Relaxed crystal structures

YTc2 (Fd-3m), relaxed in r2SCAN:
{"group": "Fd-3m", "origin": 2, "cell": {"a": 7.611}, "sites": [["Y", "8b", 0.375, 0.375, 0.375], ["Tc", "16c", 0, 0, 0]]}

ThTc2 (P63/mmc), no spin, relaxed in r2SCAN:
{"group": "P6_3/mmc", "cell": {"a": 5.229, "c": 9.789}, "sites": [["Th", "4f", "1/3", "2/3", 0.0648], ["Tc", "2a", 0, 0, 0], ["Tc", "6h", 0.8306, 0.6612, 0.25]]}

YTc2 (Pbcm), relaxed in r2SCAN:
{"group": "Pbcm", "cell": {"a": 5.37, "b": 9.318, "c": 8.826}, "sites": [["Y", "8e", 0.753, 0.0839, 0.0632], ["Tc", "4c", 0.2536, 0.25, 0], ["Tc", "4d", 0.7393, 0.5762, 0.25], ["Tc", "4d", 0.0168, 0.3255, 0.25], ["Tc", "4d", 0.5279, 0.3457, 0.25]]}

YTc2 (C2/c), relaxed in r2SCAN:
{"group": "C2/c", "cell": {"a": 10.735, "b": 15.383, "c": 5.376, "beta": 91.69}, "sites": [["Y", "8f", 0.2501, 0.3124, 0.249], ["Y", "4e", 0, 0.9368, 0.25], ["Y", "4e", 0, 0.4377, 0.25], ["Tc", "8f", 0.8855, 0.1269, 0.2456], ["Tc", "8f", 0.1339, 0.3781, 0.7496], ["Tc", "8f", -0.0043, 0.2559, 0.9869], ["Tc", "8f", 0.2489, 0.5054, 0.4781]]}

YTc2 (P41212), relaxed in r2SCAN:
{"group": "P4_12_12", "cell": {"a": 5.473, "c": 7.406}, "sites": [["Y", "4a", 0.7477, 0.7477, 0], ["Tc", "8b", 0.9875, 0.2466, 0.8644]]}

YTc2 (Pnma), relaxed in r2SCAN:
{"group": "Pnma", "cell": {"a": 5.413, "b": 5.506, "c": 7.445}, "sites": [["Y", "4c", 0.0045, 0.25, 0.3755], ["Tc", "4a", 0, 0, 0], ["Tc", "4c", 0.2285, 0.25, 0.7657]]}

YTc2 (C2/c), relaxed in r2SCAN:
{"group": "C2/c", "cell": {"a": 9.325, "b": 5.398, "c": 10.935, "beta": 126.4}, "sites": [["Y", "8f", 0.625, 0.0011, 0.4376], ["Tc", "4a", 0, 0, 0], ["Tc", "4e", 0, 0.0056, 0.25], ["Tc", "8f", 0.7621, 0.2276, 0.7599]]}

YTc2 (P213), no spin, relaxed in r2SCAN:
{"group": "P2_13", "cell": {"a": 7.618}, "sites": [["Y", "4a", -0.0018, -0.0018, -0.0018], ["Y", "4a", 0.2492, 0.2492, 0.2492], ["Tc", "4a", 0.6334, 0.6334, 0.6334], ["Tc", "12b", 0.1233, 0.3776, 0.8789]]}

YTc2 (Pnnm), no spin, relaxed in r2SCAN:
{"group": "Pnnm", "cell": {"a": 7.674, "b": 10.714, "c": 5.395}, "sites": [["Y", "4g", 0.3683, 0.1248, 0], ["Y", "4g", 0.3809, 0.624, 0], ["Tc", "2a", 0, 0, 0], ["Tc", "2c", 0, 0.5, 0], ["Tc", "4g", 0.0217, 0.7658, 0], ["Tc", "8h", 0.2349, 0.3749, 0.2405]]}

YTc2 (Pnnm), relaxed in r2SCAN:
{"group": "Pnnm", "cell": {"a": 7.674, "b": 10.713, "c": 5.395}, "sites": [["Y", "4g", 0.3683, 0.1248, 0], ["Y", "4g", 0.3809, 0.624, 0], ["Tc", "2a", 0, 0, 0], ["Tc", "2c", 0, 0.5, 0], ["Tc", "4g", 0.0217, 0.7658, 0], ["Tc", "8h", 0.2349, 0.3749, 0.2405]]}

YGe2 (I41/amd), relaxed in PBEsol:
{"group": "I4_1/amd", "origin": 1, "cell": {"a": 3.929, "c": 16.384}, "sites": [["Y", "4a", 0, 0, 0], ["Ge", "8e", 0, 0, 0.4219]]}

La2Y (I4/mmm), relaxed in PBEsol:
{"group": "I4/mmm", "cell": {"a": 3.641, "c": 15.056}, "sites": [["Y", "2a", 0, 0, 0], ["La", "4e", 0, 0, 0.3326]]}

La2Y (P63/mmc), relaxed in PBEsol:
{"group": "P6_3/mmc", "cell": {"a": 3.605, "c": 17.522}, "sites": [["Y", "2b", 0, 0, 0.25], ["La", "4f", "1/3", "2/3", 0.0842]]}

La2Y (Cmcm), relaxed in PBEsol:
{"group": "Cmcm", "cell": {"a": 10.846, "b": 6.291, "c": 11.582}, "sites": [["La", "4a", 0, 0, 0], ["La", "8e", 0.3347, 0, 0], ["La", "4c", 0, 0.3327, 0.25], ["Y", "8g", 0.3337, 0.3297, 0.25]]}

La2Y (P63/mcm), relaxed in PBEsol:
{"group": "P6_3/mcm", "cell": {"a": 6.254, "c": 11.777}, "sites": [["La", "2b", 0, 0, 0], ["Y", "4d", "1/3", "2/3", 0], ["La", "6g", 0.3247, 0, 0.25]]}

La2Y (Cmcm), relaxed in r2SCAN:
{"group": "Cmcm", "cell": {"a": 11.187, "b": 6.475, "c": 11.919}, "sites": [["La", "4a", 0, 0, 0], ["La", "8e", 0.3339, 0, 0], ["La", "4c", 0, 0.3351, 0.25], ["Y", "8g", 0.3334, 0.3301, 0.25]]}
